Relaxed structures: Ca2RhN2

In Ca2RhN2, every Rh atom was replaced by Ru, Pd or Pt. Each began in the structure of Ca2RhN2, and the atoms and the lattice relaxed within its symmetry.

Ca2RhN2 (I4/mmm), relaxed in LDA (GPAW):
{"group": "I4/mmm", "cell": {"a": 3.503, "c": 12.133}, "sites": [["Ca", "4e", 0, 0, 0.3488], ["N", "4e", 0, 0, 0.1509], ["Rh", "2a", 0, 0, 0]]}

Ca2RhN2 (I4/mmm), relaxed in r2SCAN+rVV10 (VASP):
{"group": "I4/mmm", "cell": {"a": 3.576, "c": 12.298}, "sites": [["Ca", "4e", 0, 0, 0.3495], ["N", "4e", 0, 0, 0.1508], ["Rh", "2a", 0, 0, 0]]}

Ca2RhN2 (I4/mmm), relaxed in r2SCAN-L (VASP):
{"group": "I4/mmm", "cell": {"a": 3.572, "c": 12.347}, "sites": [["Ca", "4e", 0, 0, 0.3489], ["N", "4e", 0, 0, 0.1516], ["Rh", "2a", 0, 0, 0]]}

Ca2RuN2 (I4/mmm), relaxed in LDA (GPAW):
{"group": "I4/mmm", "cell": {"a": 3.502, "c": 12.131}, "sites": [["Ca", "4e", 0, 0, 0.3503], ["N", "4e", 0, 0, 0.1498], ["Ru", "2a", 0, 0, 0]]}

Ca2RuN2 (I4/mmm), relaxed in r2SCAN+rVV10 (VASP):
{"group": "I4/mmm", "cell": {"a": 3.604, "c": 12.214}, "sites": [["Ca", "4e", 0, 0, 0.3524], ["N", "4e", 0, 0, 0.1496], ["Ru", "2a", 0, 0, 0]]}

Ca2RuN2 (I4/mmm), relaxed in r2SCAN-L (VASP):
{"group": "I4/mmm", "cell": {"a": 3.599, "c": 12.251}, "sites": [["Ca", "4e", 0, 0, 0.3518], ["N", "4e", 0, 0, 0.1504], ["Ru", "2a", 0, 0, 0]]}

Ca2PdN2 (I4/mmm), relaxed in r2SCAN (our DFT code):
{"group": "I4/mmm", "cell": {"a": 3.534, "c": 12.659}, "sites": [["Ca", "4e", 0, 0, 0.3446], ["N", "4e", 0, 0, 0.1524], ["Pd", "2a", 0, 0, 0]]}

Ca2PdN2 (I4/mmm), relaxed in PBEsol (our DFT code):
{"group": "I4/mmm", "cell": {"a": 3.505, "c": 12.551}, "sites": [["Ca", "4e", 0, 0, 0.3448], ["N", "4e", 0, 0, 0.1527], ["Pd", "2a", 0, 0, 0]]}

Ca2PdN2 (I4/mmm), relaxed in LDA (GPAW):
{"group": "I4/mmm", "cell": {"a": 3.467, "c": 12.417}, "sites": [["Ca", "4e", 0, 0, 0.3448], ["N", "4e", 0, 0, 0.1524], ["Pd", "2a", 0, 0, 0]]}

Ca2PdN2 (I4/mmm), relaxed in r2SCAN+rVV10 (VASP):
{"group": "I4/mmm", "cell": {"a": 3.529, "c": 12.631}, "sites": [["Ca", "4e", 0, 0, 0.345], ["N", "4e", 0, 0, 0.1524], ["Pd", "2a", 0, 0, 0]]}

Ca2PdN2 (I4/mmm), relaxed in r2SCAN-L (VASP):
{"group": "I4/mmm", "cell": {"a": 3.527, "c": 12.694}, "sites": [["Ca", "4e", 0, 0, 0.3445], ["N", "4e", 0, 0, 0.1532], ["Pd", "2a", 0, 0, 0]]}

Ca2PtN2 (I4/mmm), relaxed in PBEsol (our DFT code):
{"group": "I4/mmm", "cell": {"a": 3.55, "c": 12.35}, "sites": [["Ca", "4e", 0, 0, 0.3467], ["N", "4e", 0, 0, 0.154], ["Pt", "2a", 0, 0, 0]]}

Ca2PtN2 (I4/mmm), relaxed in LDA (GPAW):
{"group": "I4/mmm", "cell": {"a": 3.507, "c": 12.24}, "sites": [["Ca", "4e", 0, 0, 0.3466], ["N", "4e", 0, 0, 0.1535], ["Pt", "2a", 0, 0, 0]]}

Ca2PtN2 (I4/mmm), relaxed in r2SCAN+rVV10 (VASP):
{"group": "I4/mmm", "cell": {"a": 3.574, "c": 12.424}, "sites": [["Ca", "4e", 0, 0, 0.3469], ["N", "4e", 0, 0, 0.1536], ["Pt", "2a", 0, 0, 0]]}

Ca2PtN2 (I4/mmm), relaxed in r2SCAN-L (VASP):
{"group": "I4/mmm", "cell": {"a": 3.576, "c": 12.467}, "sites": [["Ca", "4e", 0, 0, 0.3465], ["N", "4e", 0, 0, 0.1543], ["Pt", "2a", 0, 0, 0]]}
